Relaxed point defects in ZrSnO4 (Cmmm)

Each is one defect in a periodic cell, named by the atoms that it adds and removes. Nearby atoms may have rearranged, and its site needn't be the most stable one. Unless it was free, the lattice is the bulk crystal's, which may come from another functional.

One interstitial Ge atom (GeO48Sn12Zr12, charge +2), loosely relaxed in r2SCAN:
73
Lattice="6.7989 -6.8659 0 6.7989 6.8659 0 6.7989 0 9.654" pbc="T T T"
Zr 10.158 -3.424 0.01
O 3.343 -1.305 0.009
Zr 0.091 -0.014 0.032
Zr 6.859 -0.049 0.008
O 3.346 1.336 0.037
O 10.121 1.354 0.014
Zr 10.159 3.477 0.014
O 6.794 4.763 0.004
O 6.808 -4.79 0.084
O 4.718 -3.425 1.61
Sn 6.779 -3.445 1.636
O 8.839 -3.386 1.607
O 1.378 -0.029 1.648
Sn 3.45 0.001 1.62
O 5.51 -0.03 1.575
O 8.177 -0.029 1.568
Sn 10.248 -0.002 1.597
O 12.31 -0.028 1.64
O 4.72 3.442 1.605
Sn 6.779 3.419 1.58
O 8.839 3.478 1.61
O 6.803 2.074 3.132
O 10.123 -5.511 3.202
Zr 10.161 -3.388 3.201
O 6.794 -2.103 3.212
O 13.609 -2.147 3.244
O 10.142 -1.304 3.21
Zr 13.659 -0.05 3.209
Zr 6.889 -0.014 3.181
O 10.148 1.336 3.178
Zr 10.159 3.441 3.208
O 13.658 2.081 3.26
O 10.181 5.581 3.278
O 12.174 0.024 4.668
O 5.518 0.168 4.708
Sn 10.298 -6.743 4.802
O 11.508 -3.461 4.801
Sn 6.806 -3.396 4.804
O 8.854 -3.384 4.849
Sn 10.111 0.036 4.791
Sn 6.738 3.299 4.762
O 8.829 3.288 4.811
O 11.537 3.442 4.793
O 8.1 0.026 4.894
O 14.884 -0.182 5.079
O 10.176 -5.482 6.434
Zr 10.199 -3.356 6.435
O 6.78 -2.105 6.435
O 13.399 -2.061 6.437
Ge 15.201 -1.555 6.437
O 10.298 -1.256 6.435
Zr 6.638 -0.037 6.436
Zr 13.023 0.252 6.435
O 10.47 1.318 6.435
O 6.736 2.115 6.435
O 13.544 2.158 6.435
Zr 10.298 3.461 6.435
O 10.756 5.715 6.436
O 14.887 -0.185 7.792
O 8.101 0.024 7.975
O 15.651 3.482 8.02
Sn 13.535 -3.566 8.108
O 15.626 -3.568 8.058
O 11.507 -3.462 8.069
Sn 10.111 0.034 8.081
Sn 17.097 0.123 8.067
O 11.536 3.44 8.078
Sn 13.604 3.469 8.066
O 12.175 0.026 8.202
O 19.116 0.172 8.162
O 13.605 -2.146 9.626
O 16.983 -1.285 9.592
O 13.661 2.08 9.609

One interstitial Ge atom (GeO48Sn12Zr12, charge +4), loosely relaxed in r2SCAN:
73
Lattice="6.7989 -6.8659 0 6.7989 6.8659 0 6.7989 0 9.654" pbc="T T T"
O 10.094 -1.4 0.021
O 6.897 4.784 0.022
Sn 6.726 -3.345 1.531
Sn 3.464 -0.135 1.531
Sn 10.142 0.014 1.544
O 12.213 -0.045 1.484
O 4.781 3.426 1.487
Sn 6.852 3.366 1.542
O 4.714 -3.409 1.562
O 5.477 -0.072 1.563
O 8.12 0.013 1.604
O 8.875 3.371 1.604
O 8.141 -6.566 1.849
O 8.845 -3.779 1.85
O 10.289 -5.56 3.189
Ge 8.499 -5.177 3.179
Zr 10.597 -3.252 3.191
O 13.483 -2.192 3.191
O 6.819 -2.139 3.193
O 10.313 -1.293 3.193
Zr 13.186 -0.235 3.196
Zr 6.782 -0.001 3.191
O 10.285 1.285 3.192
O 6.714 2.099 3.192
O 13.507 2.076 3.187
Zr 10.212 3.385 3.191
O 10.176 5.523 3.191
O 8.848 -3.778 4.528
O 14.941 0.295 4.523
O 5.48 -0.067 4.818
O 8.117 0.012 4.779
Sn 10.139 0.014 4.84
Sn 6.854 3.367 4.841
O 8.877 3.372 4.779
O 11.518 3.451 4.819
Sn 10.267 6.733 4.847
O 11.58 -3.438 4.897
Sn 6.732 -3.35 4.851
O 12.209 -0.047 4.901
O 10.195 -5.625 6.395
Zr 10.152 -3.524 6.438
O 6.871 -2.096 6.435
O 13.697 -2.083 6.36
O 10.094 -1.4 6.362
Zr 6.817 0.018 6.433
Zr 13.64 0.044 6.437
O 10.196 1.287 6.438
O 6.797 2.097 6.438
O 13.596 2.142 6.398
Zr 10.173 3.368 6.429
O 10.124 5.481 6.432
O 15.646 -3.495 8.026
O 11.505 -3.439 7.972
Sn 13.58 -3.406 7.993
Sn 10.209 -0.075 7.994
Sn 17.01 -0.076 8.042
O 8.146 0.014 8.025
O 12.285 -0.045 7.972
O 14.946 0.012 8.011
O 15.643 3.372 8.011
Sn 13.58 3.459 8.044
O 19.083 -0.046 8.066
O 11.507 3.432 8.063
O 13.59 -4.722 9.639
O 13.665 -2.095 9.6
O 10.122 -1.386 9.6
Zr 6.847 0.044 9.603
Zr 13.622 0.018 9.608
O 10.201 1.242 9.639
O 16.995 1.287 9.599
O 13.595 2.097 9.598
Zr 10.153 3.341 9.601
Zr 16.969 3.368 9.606

One interstitial Ge atom (GeO48Sn12Zr12), loosely relaxed in r2SCAN:
73
Lattice="6.7989 -6.8659 0 6.7989 6.8659 0 6.7989 0 9.654" pbc="T T T"
O 6.727 -2.126 0.002
O 10.167 -1.357 0.019
Zr 6.744 -0.027 0.013
O 10.177 1.262 0.033
O 6.797 2.091 0.038
Zr 3.505 3.41 0.006
O 6.387 4.675 0.005
Zr 13.514 -0.008 0.061
Ge 2.08 -1.455 0.599
O 8.926 3.685 1.435
Sn 6.835 -3.453 1.648
O 8.864 -3.464 1.593
O 8.104 -0.024 1.615
Sn 10.131 -0.046 1.638
Sn 6.725 3.402 1.618
O 7.858 -6.282 1.689
O 4.76 -3.362 1.689
O 12.152 -0.056 1.653
O 5.496 0.072 1.664
O 4.69 3.332 1.708
Sn 3.464 0.197 1.829
O 6.811 -2.077 3.237
O 13.633 -2.071 3.161
Zr 13.521 0.095 3.243
O 10.133 1.367 3.188
O 6.859 2.143 3.219
Zr 10.146 -3.378 3.268
O 10.149 -1.308 3.256
Zr 6.794 0.008 3.273
O 13.461 2.197 3.318
Zr 10.203 3.504 3.272
O 10.234 -5.463 3.412
O 10.256 5.53 3.474
O 8.802 -3.411 4.83
Sn 13.563 -3.383 4.818
O 8.126 0.015 4.845
O 14.908 0.024 4.814
Sn 10.173 0.054 4.812
O 8.83 3.451 4.814
O 11.505 -3.371 4.851
O 5.471 0.043 4.884
O 12.216 0.051 4.888
O 11.491 3.453 4.88
Sn 13.539 3.498 4.879
Sn 16.989 0.025 4.952
O 13.647 -2.081 6.436
O 10.139 -1.286 6.392
Zr 13.631 0.031 6.44
O 10.153 1.366 6.397
O 6.876 2.141 6.399
O 10.098 -5.525 6.505
Zr 10.067 -3.375 6.452
O 6.836 -2.088 6.5
Zr 6.813 0.047 6.487
O 13.633 2.134 6.453
Zr 10.121 3.445 6.453
O 10.147 5.534 6.504
O 11.613 -3.558 7.812
Sn 13.648 -3.428 8.016
O 19.017 0.037 8.027
Sn 10.224 0.068 7.972
O 12.275 0.053 8.012
O 11.519 3.368 7.975
O 15.663 -3.459 8.127
O 14.913 -0.013 8.095
Sn 16.965 -0.035 8.078
O 8.135 0.127 8.064
Sn 13.602 3.401 8.074
O 15.691 3.387 8.16
O 10.418 -1.604 9.191
O 13.258 -4.692 9.642
Zr 10.656 -3.665 9.554
O 10.286 1.326 9.596

One interstitial Ge atom (GeO48Sn12Zr12, charge +1, atomic moments summing to 0.8 μB), loosely relaxed in r2SCAN:
73
Lattice="6.7989 -6.8659 0 6.7989 6.8659 0 6.7989 0 9.654" pbc="T T T"
O 6.738 -2.121 0.003
O 10.161 -1.361 0.02
Zr 6.72 -0.021 0.024
O 10.198 1.246 0.029
O 6.769 2.101 0.04
Zr 3.439 3.409 0.013
O 6.759 4.725 0.041
Zr 13.474 0.145 0.06
Ge 2.021 -1.58 0.54
O 8.93 3.625 1.415
O 8.855 -3.469 1.607
Sn 10.114 -0.051 1.64
O 12.158 -0.062 1.635
O 8.081 -0.011 1.62
Sn 6.726 3.362 1.648
O 7.887 -6.281 1.703
O 4.765 -3.353 1.699
Sn 6.832 -3.416 1.673
O 5.434 0.048 1.657
O 4.704 3.405 1.657
Sn 3.368 0.197 1.785
O 13.655 -2.085 3.162
O 10.132 1.37 3.185
O 6.842 2.127 3.245
Zr 10.178 -3.374 3.27
O 6.812 -2.071 3.253
O 10.148 -1.302 3.257
Zr 6.753 0.003 3.267
Zr 13.514 0.083 3.256
O 13.456 2.191 3.313
Zr 10.191 3.497 3.269
O 10.236 -5.463 3.376
O 10.188 5.561 3.388
O 8.816 -3.415 4.814
Sn 13.581 -3.39 4.83
O 8.108 0.023 4.84
O 14.898 0.033 4.813
Sn 10.159 0.057 4.817
O 8.85 3.45 4.837
O 11.517 -3.376 4.851
O 5.453 0.015 4.901
Sn 16.975 0.026 4.925
O 12.207 0.052 4.885
O 11.5 3.485 4.863
Sn 13.555 3.491 4.877
Zr 10.07 -3.389 6.445
O 13.649 -2.069 6.423
O 10.12 -1.289 6.395
Zr 13.621 0.035 6.444
O 10.158 1.367 6.416
O 6.883 2.131 6.417
O 10.095 -5.531 6.497
O 6.853 -2.095 6.505
Zr 6.818 0.033 6.48
O 13.625 2.134 6.451
Zr 10.172 3.448 6.455
O 10.139 5.534 6.484
O 11.627 -3.546 7.799
Sn 13.655 -3.39 7.997
Sn 10.219 0.049 7.976
O 12.262 0.047 8.016
O 19.014 0.024 8.047
O 11.548 3.437 8.045
O 15.665 -3.465 8.106
O 14.898 -0.007 8.102
Sn 16.948 -0.046 8.067
O 8.128 0.076 8.118
Sn 13.629 3.388 8.068
O 15.715 3.389 8.174
O 10.413 -1.621 9.217
O 13.223 -4.648 9.643
Zr 10.703 -3.697 9.552
O 10.249 1.297 9.621
